Relaxed structures: Cmcm CaAg(001) on I4/mmm Ba2ZrO4(001)

3 cells of CaAg(001) on 4 of Ba2ZrO4(001), with [3-10] along [010]; the film is strained by +4.9% and −0.9% in the plane and −2.1% along its normal. The learned potential PET-MAD placed the film on the substrate, for up to three pairs of terminations. DFT then relaxed up to 6 Å on each side of the interface, with the rest of the substrate held and the rest of the film rigid, and the same atoms of each slab alone.

The interface (15 Ag, 24 Ba, 15 Ca, 48 O and 12 Zr atoms), relaxed in r2SCAN+rVV10:
114
Lattice="8.3632 0 0 0 8.3632 0 0 0 43.2" pbc="T T F"
O 4.17 0.004 6.838
O 8.352 0.004 6.838
O 4.17 4.186 6.838
O 8.352 4.186 6.838
Ba 2.094 2.093 6.956
Ba 6.276 2.093 6.956
Ba 2.094 6.275 6.956
Ba 6.276 6.275 6.956
Zr 4.179 0.002 8.902
Zr 8.36 0.002 8.902
O 4.175 2.093 8.908
O 8.357 2.093 8.908
O 2.086 4.179 8.906
Zr 4.179 4.184 8.902
O 6.268 4.179 8.906
Zr 8.36 4.184 8.902
O 4.175 6.275 8.908
O 8.357 6.275 8.908
O 2.086 8.36 8.906
O 6.268 8.36 8.906
Ba 2.088 2.091 10.911
Ba 6.269 2.091 10.911
Ba 2.088 6.273 10.911
Ba 6.269 6.273 10.911
O 4.176 0.008 11.053
O 8.358 0.008 11.053
O 4.176 4.19 11.053
O 8.358 4.19 11.053
O 2.091 2.091 13.515
O 6.272 2.091 13.515
O 2.091 6.272 13.515
O 6.272 6.272 13.515
Ba 0 0 13.652
Ba 4.182 0 13.652
Ba 0 4.182 13.652
Ba 4.182 4.182 13.652
O 2.091 0 15.634
O 6.272 0 15.634
O 0 2.091 15.634
Zr 2.091 2.091 15.634
O 4.182 2.091 15.634
Zr 6.272 2.091 15.634
O 2.091 4.182 15.634
O 6.272 4.182 15.634
O 0 6.272 15.634
Zr 2.091 6.272 15.634
O 4.182 6.272 15.634
Zr 6.272 6.272 15.634
Ba 0 0 17.617
Ba 4.182 0 17.617
Ba 0 4.182 17.617
Ba 4.182 4.182 17.617
O 2.091 2.091 17.753
O 6.272 2.091 17.753
O 2.091 6.272 17.753
O 6.272 6.272 17.753
O 4.232 4.118 20.177
O 4.155 0.032 20.257
O 8.338 4.245 20.251
O 0.011 8.341 20.283
Ba 2.089 2.062 20.364
Ba 6.284 2.077 20.372
Ba 2.058 6.304 20.368
Ba 6.308 6.284 20.365
O 0.008 2.105 22.338
O 2.092 4.188 22.27
Zr 4.189 4.18 22.278
O 4.183 6.273 22.266
O 6.267 0.002 22.385
Zr 8.355 0.019 22.435
O 4.199 2.072 22.374
Zr 0.01 4.179 22.354
O 6.292 4.167 22.364
O 2.092 8.354 22.424
Zr 4.188 8.352 22.359
O 0.014 6.281 22.452
Ba 2.165 2.143 24.296
O 4.146 4.218 24.308
Ba 2.179 6.175 24.31
Ba 6.228 6.205 24.311
Ba 6.151 2.211 24.411
O 8.311 0.151 24.534
O 0.09 4.153 24.522
O 4.183 8.25 24.537
Ca 8.313 0.216 26.752
Ca 0.216 4.238 26.808
Ca 4.109 8.056 26.817
Ag 4.394 4.282 26.988
Ag 2.361 2.312 27.474
Ag 6.476 6.186 27.491
Ag 2.866 4.515 29.361
Ag 0.305 1.944 29.459
Ca 6.097 4.18 29.623
Ag 5.845 7.704 29.611
Ca 0.69 6.903 29.686
Ca 3.478 1.421 29.901
Ag 1.447 0.632 31.87
Ca 6.619 1.081 31.871
Ag 4.235 3.42 31.87
Ca 1.043 3.869 31.871
Ag 7.023 6.208 31.87
Ca 3.831 6.656 31.871
Ca 3.435 1.447 34.137
Ag 0.226 1.883 34.141
Ca 6.223 4.235 34.137
Ag 3.014 4.671 34.141
Ca 0.647 7.022 34.137
Ag 5.802 7.459 34.141
Ag 1.508 0.59 36.34
Ca 6.649 1.032 36.328
Ag 4.296 3.378 36.34
Ca 1.073 3.82 36.328
Ag 7.084 6.165 36.34
Ca 3.861 6.608 36.328

The strained slab of Cmcm CaAg(001) alone (15 Ag and 15 Ca atoms), relaxed in r2SCAN+rVV10:
30
Lattice="8.3632 0 0 0 8.3632 0 0 0 22.4" pbc="T T F"
Ag 1.589 0.635 6.729
Ca 6.73 1.078 6.741
Ag 4.377 3.423 6.729
Ca 1.154 3.865 6.741
Ag 7.164 6.211 6.729
Ca 3.942 6.653 6.741
Ca 3.515 1.492 8.93
Ag 0.306 1.93 8.928
Ca 6.303 4.28 8.93
Ag 3.094 4.718 8.928
Ca 0.727 7.068 8.93
Ag 5.881 7.505 8.928
Ag 1.527 0.677 11.201
Ca 6.699 1.126 11.202
Ag 4.315 3.465 11.201
Ca 1.123 3.914 11.202
Ag 7.103 6.253 11.201
Ca 3.911 6.701 11.202
Ca 3.515 1.492 13.468
Ag 0.306 1.929 13.472
Ca 6.303 4.28 13.468
Ag 3.094 4.716 13.472
Ca 0.727 7.067 13.468
Ag 5.881 7.504 13.472
Ag 1.588 0.635 15.671
Ca 6.729 1.077 15.659
Ag 4.376 3.423 15.671
Ca 1.153 3.865 15.659
Ag 7.164 6.21 15.671
Ca 3.941 6.653 15.659
